Relaxed structures from a DFT study of an adlayer of CH3O on Si-terminated C54-TiSi2(111)

They can include metastable forms and reference structures, such as a clean host or a free molecule. Learned potentials proposed many of the starting structures, and made any amorphous part.

A slab (C18H54O18Si48Ti24), relaxed in rev-vdW-DF2 with the first 30 atoms held:
162
Lattice="11.8869 0 0 -3.2621 11.4608 0 0 0 25" pbc="T T F"
Si 0.07 2.651 6
Si 6.014 2.651 6
Si 2.945 6.471 6
Si 8.889 6.471 6
Si -0.123 10.292 6
Si 5.82 10.292 6
Si 3.042 1.896 6.934
Si 8.986 1.896 6.934
Si -0.026 5.716 6.934
Si 5.917 5.716 6.934
Si 2.849 9.536 6.934
Si 8.792 9.536 6.934
Ti 5.072 0.384 7.256
Ti 11.016 0.384 7.256
Ti 2.004 4.204 7.256
Ti 7.947 4.204 7.256
Ti -1.065 8.024 7.256
Ti 4.879 8.024 7.256
Ti -0.968 3.448 8.19
Ti 4.975 3.448 8.19
Ti 1.907 7.269 8.19
Ti 7.85 7.269 8.19
Ti -1.162 11.089 8.19
Ti 4.782 11.089 8.19
Si 1.062 1.936 8.512
Si 7.005 1.936 8.512
Si 3.937 5.757 8.512
Si 9.88 5.757 8.512
Si 0.868 9.577 8.512
Si 6.812 9.577 8.512
Si 4.02 1.188 9.427
Si 9.885 1.21 9.428
Si 0.902 5.023 9.427
Si 6.85 5.051 9.377
Si 3.798 8.834 9.416
Si -2.096 8.892 9.426
Si 2.86 3.444 9.641
Si 5.727 7.281 9.639
Si 8.852 3.517 9.749
Si -0.134 7.303 9.688
Si 2.752 11.107 9.747
Si 8.621 11.103 9.666
Si 8.943 6.679 10.504
Si -0.15 2.675 10.638
Si 6.042 2.77 10.552
Si 2.768 6.413 10.68
Si 5.597 10.277 10.705
Si -0.113 10.386 10.702
Ti 1.976 1.287 11.031
Ti 1.872 8.786 11.005
Ti 7.937 1.198 11.139
Ti 4.928 5.048 11.148
Ti -1.063 5.064 11.076
Ti 7.807 8.938 11.151
Si 6.966 6.602 11.823
Ti 4.993 0.343 11.938
Ti 10.817 0.266 11.885
Si 4.062 2.715 11.882
Ti 1.788 4.051 11.902
Ti 4.659 7.842 11.901
Ti -1.092 8.036 11.91
Si -1.991 10.483 12.084
Ti 7.894 4.228 12.188
Si 9.97 2.676 12.336
Si 0.939 6.494 12.341
Si 3.808 10.259 12.497
O 1.526 2.329 12.845
O 4.585 6.161 12.931
O 7.358 10.053 12.87
Si 8.887 6.852 13.099
Si 6.045 2.558 13.156
O 0.694 10.952 13.76
H 3.217 2.133 14.044
O 7.932 4.2 14.038
C 2.121 2.021 14.09
H 6.329 6.181 14.078
H 8.788 9.261 14.142
C 7.726 9.549 14.135
Si -0.855 10.3 14.087
H 10.018 4.807 14.16
H -0.539 5.948 14.181
C 5.27 5.884 14.154
H 8.767 1.791 14.265
H 7.124 8.656 14.317
H 1.852 1.003 14.353
H 5.224 4.811 14.355
O -0.779 8.645 14.376
H 2.601 9.406 14.435
Si 1.938 6.12 14.508
H 1.172 8.436 14.511
H 5.614 0.3 14.639
Si 10.883 2.634 14.574
O 0.009 3.984 14.575
O 2.82 4.719 14.563
H 7.279 0.983 14.663
C -0.937 5.061 14.682
O 5.616 2.724 14.809
O 8.84 6.902 14.777
O 2.967 7.413 14.761
C 4.604 0.009 14.93
O 11.521 1.134 14.905
H 1.721 2.678 14.863
Si 4.618 10.097 14.924
H 7.527 10.293 14.904
C 8.323 1.091 14.986
H 4.799 6.455 14.954
C 2.159 8.554 14.969
O 5.752 11.317 14.957
H 4.058 0.883 15.286
C 7.805 4.352 15.413
O 5.323 8.697 15.482
O -1.237 10.855 15.6
H 3.636 3.262 15.724
H 6.864 4.867 15.662
H -1.148 5.301 15.727
H 1.42 10.72 15.719
H 8.643 4.938 15.799
H -0.932 7.137 15.788
C -0.877 8.218 15.756
H 7.833 3.388 15.92
C 3.117 4.204 15.861
H 7.103 6.926 15.909
C 8.146 7.255 15.946
H 8.37 1.519 15.991
O 10.078 2.923 16.029
O 1.098 6.114 15.97
H 2.08 8.795 16.039
H 8.152 8.344 16.118
C 5.704 2.484 16.195
H -1.762 8.659 16.221
C 11.528 0.685 16.268
H 0.011 8.545 16.306
O 3.665 10.546 16.271
H 8.554 11.094 16.276
H 2.195 4.037 16.44
H 3.774 4.895 16.418
H 6.568 1.867 16.458
H 4.808 1.956 16.564
H 10.536 0.792 16.723
H 5.768 3.434 16.749
H 8.634 6.778 16.816
H 5.245 7.077 16.751
C 5.135 8.171 16.787
H 0.375 1.258 16.86
C -0.813 11.034 16.931
H 2.655 0.641 17.125
H -0.259 3.886 17.069
C 10.607 3.484 17.208
C 1.571 6.487 17.244
H 2.591 6.906 17.215
H 4.133 8.398 17.177
H 0.093 10.458 17.178
H 5.337 11.086 17.436
H 5.89 8.575 17.485
C 4.239 10.98 17.494
H 9.954 4.308 17.554
H -1.617 10.71 17.614
H 0.896 7.24 17.69
H 7.076 0.495 17.784
H 1.581 5.608 17.914
H 10.637 2.72 18.006
H 4.004 10.261 18.298

A slab (C18H54O18Si48Ti24), relaxed in rev-vdW-DF2 with the first 30 atoms held:
162
Lattice="11.8869 0 0 -3.2621 11.4608 0 0 0 25" pbc="T T F"
Si 0.07 2.651 6
Si 6.014 2.651 6
Si 2.945 6.471 6
Si 8.889 6.471 6
Si -0.123 10.292 6
Si 5.82 10.292 6
Si 3.042 1.896 6.934
Si 8.986 1.896 6.934
Si -0.026 5.716 6.934
Si 5.917 5.716 6.934
Si 2.849 9.536 6.934
Si 8.792 9.536 6.934
Ti 5.072 0.384 7.256
Ti 11.016 0.384 7.256
Ti 2.004 4.204 7.256
Ti 7.947 4.204 7.256
Ti -1.065 8.024 7.256
Ti 4.879 8.024 7.256
Ti -0.968 3.448 8.19
Ti 4.975 3.448 8.19
Ti 1.907 7.269 8.19
Ti 7.85 7.269 8.19
Ti -1.162 11.089 8.19
Ti 4.782 11.089 8.19
Si 1.062 1.936 8.512
Si 7.005 1.936 8.512
Si 3.937 5.757 8.512
Si 9.88 5.757 8.512
Si 0.868 9.577 8.512
Si 6.812 9.577 8.512
Si 9.909 1.207 9.425
Si 3.931 1.27 9.397
Si 0.895 5.024 9.418
Si 6.859 5.069 9.368
Si -2.161 8.89 9.375
Si 3.778 8.861 9.429
Si 2.882 3.533 9.731
Si 8.844 3.487 9.708
Si -0.176 7.324 9.692
Si 5.761 7.314 9.688
Si 8.622 11.128 9.694
Si 2.677 11.162 9.68
Si 8.959 6.598 10.534
Si -0.103 10.457 10.516
Si -0.046 2.634 10.626
Si 5.999 2.758 10.552
Si 2.877 6.52 10.703
Si 5.682 10.286 10.686
Ti 7.943 1.211 11.046
Ti -1.046 4.991 11.026
Ti 4.919 5.027 11.037
Ti 1.773 8.832 11.016
Ti 7.77 8.794 11.064
Ti 2.023 1.211 11.23
Ti 10.727 0.279 11.925
Si 6.887 6.492 11.873
Si -2.169 10.348 11.897
Si 4.044 2.809 11.978
Ti 4.735 7.982 11.963
Ti 4.988 0.43 12.114
Ti 1.734 3.995 12.104
Ti 7.985 4.167 12.14
Ti -1.082 8.036 12.117
Si 3.715 10.33 12.06
Si 10.077 2.665 12.197
Si 1.009 6.518 12.152
O 5.287 6.216 12.87
O 8.155 10.058 12.875
Si 6.07 2.7 13.206
Si 8.804 6.644 13.164
Si -0.205 10.441 13.165
O 1.451 2.166 13.265
H -0.49 5.968 13.789
O 0.322 4.083 13.867
H 10.222 4.652 13.899
O 9.305 0.027 13.966
O 5.19 0.235 13.964
O 8.173 4.019 13.996
O -0.975 7.929 13.987
O 5.626 8.791 14.043
Si 4.862 10.281 14.047
Si -0.238 2.415 14.138
H 2.582 9.564 14.12
H 3.327 2.354 14.174
H 5.056 4.663 14.177
C 5.442 5.674 14.19
H 9.215 2.061 14.271
C -0.692 5.007 14.253
Si 2.021 6.27 14.292
H 1.212 8.498 14.301
H 8.171 8.612 14.331
C 8.316 9.686 14.251
C 2.326 1.976 14.405
O 2.879 4.849 14.429
H 6.507 5.658 14.447
O 3.094 7.564 14.388
H 2.37 0.915 14.626
H 7.694 1.235 14.569
H -2.563 9.966 14.568
C 8.785 1.156 14.689
C 2.234 8.686 14.664
O -0.004 0.827 14.767
H 7.572 10.224 14.827
O -0.43 10.463 14.849
O 5.803 2.793 14.892
H 4.866 6.28 14.882
O 8.538 6.638 14.855
H 6.573 7.434 15.22
C 5.179 0.294 15.346
H 1.925 2.523 15.273
H -0.7 5.154 15.33
C 8.341 4.046 15.371
C -0.974 7.919 15.371
C 5.919 8.28 15.356
H 9.279 4.534 15.643
O 4.274 10.362 15.593
H 6.125 0.689 15.721
H 4.364 0.939 15.698
O 10.971 2.883 15.658
H 3.836 3.552 15.672
H 2.226 8.897 15.741
H 9.048 1.085 15.75
H 8.378 3.039 15.802
C 3.233 4.45 15.754
H 7.518 4.591 15.842
O 1.252 6.312 15.786
H -1.05 6.9 15.762
H -0.047 8.342 15.765
H -1.81 8.511 15.757
H 1.801 10.759 15.782
H 4.992 7.986 15.868
H 6.439 9.035 15.96
C -0.145 0.54 16.147
C 8.418 6.822 16.244
C -0.564 10.649 16.232
C 5.876 2.921 16.289
H 3.824 5.228 16.267
H 8.61 10.923 16.304
H 2.342 4.24 16.361
H 2.669 0.258 16.498
H 10.761 0.832 16.549
H 8.408 7.891 16.515
H 5.872 3.98 16.595
H 0.449 4.135 16.636
H 7.477 6.377 16.616
H -1.493 10.191 16.599
H 0.626 1.053 16.748
H 6.778 2.448 16.709
H 5.007 2.437 16.769
C -0.446 3.514 16.812
H 9.245 6.339 16.791
H 0.269 10.186 16.787
C 4.682 10.615 16.912
C 1.715 6.79 17.028
H 2.742 7.192 16.978
H 5.766 10.797 17.005
H 10.655 4.182 17.222
H 7.413 0.041 17.306
H 1.047 7.59 17.398
H 4.422 9.75 17.548
H -0.205 2.775 17.603
H 1.704 5.969 17.768
